Relaxed structures from a DFT study of CH3CH(O)CH2NCH2 adsorbed on Ni-terminated δ-Ni2Si(100) (axes b < a < c)

They can include metastable forms and reference structures, such as a clean host or a free molecule. Learned potentials proposed many of the starting structures, and made any amorphous part.

A slab (C4H8NNi48OSi24), relaxed in rev-vdW-DF2 with the first 32 atoms held:
86
Lattice="10.2355 0 0 -0.551 10.2207 0 0 0 25" pbc="T T F"
Ni 0.311 1.679 6
Ni 7.85 4.234 6
Ni 5.154 6.789 6
Ni 2.457 9.344 6
Ni 4.737 0.949 6.646
Ni 2.041 3.504 6.646
Ni 9.58 6.059 6.646
Ni 6.883 8.614 6.646
Si 9.008 0.055 6.872
Si 6.311 2.61 6.872
Si 3.615 5.165 6.872
Si 0.918 7.72 6.872
Si 2.542 1.332 7.232
Si -0.155 3.887 7.232
Si 7.384 6.443 7.232
Si 4.687 8.998 7.232
Ni 8.507 2.226 7.459
Ni 5.81 4.782 7.459
Ni 3.114 7.337 7.459
Ni 0.417 9.892 7.459
Ni 6.777 0.401 8.104
Ni 4.081 2.956 8.104
Ni 1.384 5.511 8.104
Ni 8.923 8.067 8.104
Ni 0.762 2.154 8.508
Ni 8.3 4.709 8.508
Ni 5.604 7.264 8.508
Ni 2.907 9.819 8.508
Ni 9.268 0.329 9.154
Ni 6.571 2.884 9.154
Ni 3.874 5.439 9.154
Ni 1.178 7.994 9.154
Si 2.292 3.767 9.261
Si 5.001 1.216 9.356
Si 9.829 6.341 9.365
Si 7.147 8.889 9.365
Si 8.731 2.454 9.799
Si 6.051 5.022 9.78
Si 3.331 7.592 9.776
Si 0.635 10.123 9.796
Ni 2.779 1.581 9.907
Ni 0.072 4.133 9.9
Ni 7.622 6.694 9.942
Ni 4.926 9.246 9.93
Ni 7.181 0.842 10.54
Ni 4.53 3.366 10.574
Ni 1.763 5.952 10.554
Ni 9.354 8.517 10.566
Ni 0.376 1.707 11.043
Ni 7.893 4.256 11.041
Ni 5.188 6.841 11.036
Ni 2.508 9.455 11.007
Ni 2.032 3.477 11.47
Ni 4.72 0.986 11.616
Ni 9.575 5.987 11.613
Ni 6.841 8.591 11.595
Si 3.611 5.187 11.904
Ni 8.485 2.177 12.224
Si -0.155 3.823 12.223
Ni 5.809 4.764 12.215
Ni 3.057 7.367 12.176
Si 2.583 1.349 12.258
Si 6.24 2.554 12.348
Si 7.373 6.418 12.269
Si 0.815 7.594 12.28
Si 4.646 9.028 12.268
Ni 0.359 9.795 12.261
Si 8.373 10.18 12.281
Ni 6.741 0.37 12.918
Ni 8.856 7.991 12.925
Ni 3.953 3.114 12.993
Ni 1.448 5.372 12.954
O 2.001 0.623 13.71
H 2.429 5.416 14.422
H 0.621 1.915 14.565
N 2.875 3.358 14.559
C 2.018 4.374 14.668
C 1.491 1.3 14.872
C 2.593 2.216 15.431
H -0.217 9.788 15.406
H 1.275 4.344 15.477
H 3.513 1.624 15.556
C 1.065 0.244 15.874
H 1.379 9.868 16.199
H 2.267 2.579 16.421
H 0.596 0.711 16.751

A slab (C4H8NNi48OSi24), relaxed in rev-vdW-DF2 with the first 32 atoms held:
86
Lattice="10.2355 0 0 -0.551 10.2207 0 0 0 25" pbc="T T F"
Ni 0.311 1.679 6
Ni 7.85 4.234 6
Ni 5.154 6.789 6
Ni 2.457 9.344 6
Ni 4.737 0.949 6.646
Ni 2.041 3.504 6.646
Ni 9.58 6.059 6.646
Ni 6.883 8.614 6.646
Si 9.008 0.055 6.872
Si 6.311 2.61 6.872
Si 3.615 5.165 6.872
Si 0.918 7.72 6.872
Si 2.542 1.332 7.232
Si -0.155 3.887 7.232
Si 7.384 6.443 7.232
Si 4.687 8.998 7.232
Ni 8.507 2.226 7.459
Ni 5.81 4.782 7.459
Ni 3.114 7.337 7.459
Ni 0.417 9.892 7.459
Ni 6.777 0.401 8.104
Ni 4.081 2.956 8.104
Ni 1.384 5.511 8.104
Ni 8.923 8.067 8.104
Ni 0.762 2.154 8.508
Ni 8.3 4.709 8.508
Ni 5.604 7.264 8.508
Ni 2.907 9.819 8.508
Ni 9.268 0.329 9.154
Ni 6.571 2.884 9.154
Ni 3.874 5.439 9.154
Ni 1.178 7.994 9.154
Si 4.996 1.22 9.334
Si 2.298 3.779 9.329
Si 9.837 6.338 9.36
Si 7.148 8.884 9.354
Si 8.743 2.456 9.788
Si 6.036 5.022 9.786
Si 3.331 7.58 9.792
Si 0.637 10.122 9.798
Ni 2.776 1.581 9.917
Ni 0.077 4.136 9.919
Ni 7.618 6.688 9.936
Ni 4.923 9.241 9.918
Ni 7.186 0.834 10.527
Ni 1.793 5.948 10.532
Ni 4.487 3.387 10.588
Ni 9.354 8.523 10.569
Ni 0.402 1.72 11.018
Ni 7.891 4.245 11.038
Ni 5.163 6.83 11.044
Ni 2.494 9.42 11.02
Ni 4.706 0.936 11.569
Ni 2.044 3.509 11.565
Ni 9.543 6.002 11.587
Ni 6.836 8.575 11.582
Ni 8.518 2.159 12.201
Si 6.287 2.549 12.187
Ni 5.797 4.766 12.189
Ni 3.05 7.337 12.211
Si 2.565 1.411 12.265
Si -0.145 3.836 12.255
Si 3.562 5.133 12.283
Si 7.356 6.412 12.267
Si 0.81 7.614 12.28
Si 4.643 8.994 12.252
Ni 0.357 9.813 12.278
Si 8.368 10.159 12.282
Ni 6.733 0.366 12.881
Ni 1.348 5.466 12.9
Ni 8.848 7.982 12.926
Ni 4.114 2.967 12.99
O 1.872 0.805 13.718
H 3.557 0.037 14.674
C 2.621 0.574 14.926
N 4.084 2.622 14.892
H 5.926 3.481 15.205
H 0.921 9.026 15.342
H 2.067 2.581 15.445
C 2.958 1.938 15.546
C 5.068 2.968 15.645
C 1.209 9.957 15.853
H 0.842 0.279 16.124
H 3.183 1.803 16.618
H 5.059 2.757 16.723
H 1.76 9.699 16.769

A slab (C4H8NNi48OSi24), relaxed in rev-vdW-DF2 with the first 32 atoms held:
86
Lattice="10.2355 0 0 -0.551 10.2207 0 0 0 25" pbc="T T F"
Ni 0.311 1.679 6
Ni 7.85 4.234 6
Ni 5.154 6.789 6
Ni 2.457 9.344 6
Ni 4.737 0.949 6.646
Ni 2.041 3.504 6.646
Ni 9.58 6.059 6.646
Ni 6.883 8.614 6.646
Si 9.008 0.055 6.872
Si 6.311 2.61 6.872
Si 3.615 5.165 6.872
Si 0.918 7.72 6.872
Si 2.542 1.332 7.232
Si -0.155 3.887 7.232
Si 7.384 6.443 7.232
Si 4.687 8.998 7.232
Ni 8.507 2.226 7.459
Ni 5.81 4.782 7.459
Ni 3.114 7.337 7.459
Ni 0.417 9.892 7.459
Ni 6.777 0.401 8.104
Ni 4.081 2.956 8.104
Ni 1.384 5.511 8.104
Ni 8.923 8.067 8.104
Ni 0.762 2.154 8.508
Ni 8.3 4.709 8.508
Ni 5.604 7.264 8.508
Ni 2.907 9.819 8.508
Ni 9.268 0.329 9.154
Ni 6.571 2.884 9.154
Ni 3.874 5.439 9.154
Ni 1.178 7.994 9.154
Si 4.995 1.222 9.331
Si 2.299 3.777 9.331
Si 9.837 6.338 9.357
Si 7.148 8.885 9.354
Si 8.742 2.456 9.79
Si 6.037 5.021 9.787
Si 3.329 7.583 9.792
Si 0.636 10.122 9.797
Ni 2.776 1.58 9.926
Ni 0.077 4.136 9.919
Ni 7.618 6.688 9.934
Ni 4.923 9.243 9.915
Ni 7.187 0.834 10.527
Ni 1.793 5.946 10.528
Ni 4.489 3.387 10.588
Ni 9.355 8.522 10.57
Ni 0.398 1.716 11.013
Ni 7.89 4.243 11.04
Ni 5.162 6.829 11.042
Ni 2.487 9.431 11.026
Ni 4.721 0.943 11.567
Ni 2.041 3.497 11.567
Ni 9.542 6.003 11.584
Ni 6.833 8.573 11.58
Ni 8.519 2.156 12.202
Si 6.291 2.552 12.216
Ni 5.795 4.767 12.192
Ni 3.046 7.338 12.204
Si 4.641 8.995 12.243
Si 2.595 1.399 12.287
Si -0.147 3.835 12.255
Si 3.558 5.134 12.264
Si 7.355 6.41 12.264
Si 0.807 7.618 12.281
Ni 0.345 9.815 12.29
Si 8.36 10.156 12.286
Ni 6.732 0.362 12.885
Ni 1.346 5.465 12.892
Ni 8.844 7.98 12.928
Ni 4.117 2.979 12.99
O 1.868 0.789 13.703
N 3.919 2.723 14.887
H 4.182 0.019 14.976
H 1.858 3.031 15.018
C 2.199 0.899 15.096
H 2.31 9.072 15.21
H 5.878 3.148 15.346
C 2.612 2.344 15.435
C 2.673 10.071 15.491
H 1.251 0.722 15.635
C 4.886 2.883 15.719
H 2.622 2.442 16.535
H 2.845 10.089 16.578
H 4.73 2.763 16.8

A slab (C4H8NNi48OSi24), relaxed in rev-vdW-DF2 with the first 32 atoms held:
86
Lattice="10.2355 0 0 -0.551 10.2207 0 0 0 25" pbc="T T F"
Ni 0.311 1.679 6
Ni 7.85 4.234 6
Ni 5.154 6.789 6
Ni 2.457 9.344 6
Ni 4.737 0.949 6.646
Ni 2.041 3.504 6.646
Ni 9.58 6.059 6.646
Ni 6.883 8.614 6.646
Si 9.008 0.055 6.872
Si 6.311 2.61 6.872
Si 3.615 5.165 6.872
Si 0.918 7.72 6.872
Si 2.542 1.332 7.232
Si -0.155 3.887 7.232
Si 7.384 6.443 7.232
Si 4.687 8.998 7.232
Ni 8.507 2.226 7.459
Ni 5.81 4.782 7.459
Ni 3.114 7.337 7.459
Ni 0.417 9.892 7.459
Ni 6.777 0.401 8.104
Ni 4.081 2.956 8.104
Ni 1.384 5.511 8.104
Ni 8.923 8.067 8.104
Ni 0.762 2.154 8.508
Ni 8.3 4.709 8.508
Ni 5.604 7.264 8.508
Ni 2.907 9.819 8.508
Ni 9.268 0.329 9.154
Ni 6.571 2.884 9.154
Ni 3.874 5.439 9.154
Ni 1.178 7.994 9.154
Si 9.829 6.32 9.242
Si 5.002 1.221 9.348
Si 2.303 3.77 9.338
Si 7.133 8.897 9.383
Si 8.732 2.452 9.786
Si 6.036 5.015 9.802
Si 3.35 7.574 9.778
Si 0.633 10.158 9.78
Ni 2.79 1.583 9.909
Ni 0.085 4.137 9.912
Ni 7.612 6.689 9.886
Ni 4.917 9.24 9.936
Ni 7.17 0.812 10.523
Ni 4.493 3.403 10.543
Ni 1.847 5.915 10.594
Ni 9.284 8.531 10.559
Ni 0.399 1.8 11.046
Ni 5.198 6.842 11.032
Ni 2.517 9.429 11.026
Ni 7.876 4.213 11.116
Ni 9.568 6.003 11.436
Ni 4.729 0.957 11.579
Ni 2.003 3.585 11.579
Ni 6.9 8.546 11.647
Si 0.943 7.773 11.766
Si 2.533 1.381 12.241
Ni 8.485 2.072 12.182
Ni 5.742 4.78 12.235
Si 7.397 6.384 12.179
Ni 3.126 7.349 12.232
Ni 0.382 9.936 12.19
Si 6.267 2.566 12.279
Si 9.983 3.799 12.258
Si 4.691 9.005 12.268
Si 3.488 5.136 12.365
Si 8.379 10.082 12.437
Ni 6.733 0.371 12.91
Ni 4.049 2.953 12.899
Ni 9.146 7.888 12.996
Ni 1.162 5.898 13.081
O 0.325 4.087 13.858
N -0.105 6.707 14.409
H 8.312 5.59 14.582
H 0.666 8.648 14.701
C -0.209 8.004 14.812
H 8.203 3.14 14.922
C 9.275 5.711 15.103
C 9.981 4.361 15.152
H 9.611 2.281 15.599
C 9.066 3.235 15.599
H 9.332 8.249 15.625
H 0.619 4.435 15.825
H 9.066 6.053 16.13
H 8.695 3.428 16.617

A slab (C4H8NNi48OSi24), relaxed in rev-vdW-DF2 with the first 32 atoms held:
86
Lattice="10.2355 0 0 -0.551 10.2207 0 0 0 25" pbc="T T F"
Ni 0.311 1.679 6
Ni 7.85 4.234 6
Ni 5.154 6.789 6
Ni 2.457 9.344 6
Ni 4.737 0.949 6.646
Ni 2.041 3.504 6.646
Ni 9.58 6.059 6.646
Ni 6.883 8.614 6.646
Si 9.008 0.055 6.872
Si 6.311 2.61 6.872
Si 3.615 5.165 6.872
Si 0.918 7.72 6.872
Si 2.542 1.332 7.232
Si -0.155 3.887 7.232
Si 7.384 6.443 7.232
Si 4.687 8.998 7.232
Ni 8.507 2.226 7.459
Ni 5.81 4.782 7.459
Ni 3.114 7.337 7.459
Ni 0.417 9.892 7.459
Ni 6.777 0.401 8.104
Ni 4.081 2.956 8.104
Ni 1.384 5.511 8.104
Ni 8.923 8.067 8.104
Ni 0.762 2.154 8.508
Ni 8.3 4.709 8.508
Ni 5.604 7.264 8.508
Ni 2.907 9.819 8.508
Ni 9.268 0.329 9.154
Ni 6.571 2.884 9.154
Ni 3.874 5.439 9.154
Ni 1.178 7.994 9.154
Si 4.994 1.223 9.338
Si 2.293 3.771 9.338
Si 9.835 6.324 9.271
Si 7.14 8.89 9.336
Si 8.727 2.461 9.79
Si 6.042 5.013 9.776
Si 3.356 7.578 9.781
Si 0.626 10.137 9.805
Ni 2.765 1.569 9.912
Ni 0.074 4.135 9.932
Ni 7.623 6.695 9.907
Ni 4.915 9.245 9.911
Ni 7.175 0.821 10.523
Ni 4.458 3.38 10.515
Ni 1.826 5.945 10.526
Ni 9.33 8.513 10.576
Ni 2.47 9.374 11.046
Ni 0.343 1.731 11.079
Ni 7.916 4.282 11.104
Ni 5.229 6.837 11.052
Ni 9.597 6.072 11.472
Ni 4.695 0.917 11.561
Ni 1.959 3.506 11.575
Ni 6.903 8.568 11.569
Ni 5.744 4.713 12.148
Si 0.927 7.705 12.1
Si 2.505 1.328 12.24
Ni 8.454 2.133 12.21
Si 3.539 5.078 12.226
Si 7.333 6.373 12.242
Ni 3.134 7.299 12.213
Si 4.69 8.973 12.232
Si 6.226 2.521 12.275
Si 9.966 3.855 12.298
Ni 0.374 9.879 12.27
Si 8.383 10.141 12.367
Ni 6.719 0.355 12.877
Ni 4.02 2.911 12.879
Ni 1.39 5.581 12.905
Ni 9.012 7.949 13.012
O 0.133 4.445 13.92
N 7.893 6.56 14.014
H 7.731 4.485 14.232
H 7.081 8.443 14.601
C 7.962 7.797 14.668
C 8.2 5.324 14.774
C 9.646 4.949 15.076
H -0.027 5.839 15.411
H 8.476 7.787 15.636
H 7.672 5.422 15.737
H 9.109 2.984 15.806
C 9.692 3.858 16.137
H 0.494 3.539 16.299
H 9.279 4.221 17.089
